Relaxed crystal structures

Ga4SiO8 (C2/m), relaxed in HSE06:
{"group": "C2/m", "cell": {"a": 12.319, "b": 2.941, "c": 9.309, "beta": 126.25}, "sites": [["Ga", "4i", 0.2434, 0, 0.6438], ["Ga", "4i", 0.4615, 0, 0.2778], ["Si", "2a", 0, 0, 0], ["O", "4i", 0.115, 0, 0.7028], ["O", "4i", 0.1525, 0, 0.2061], ["O", "4i", 0.3541, 0, 0.5365], ["O", "4i", 0.4461, 0, 0.0691]]}
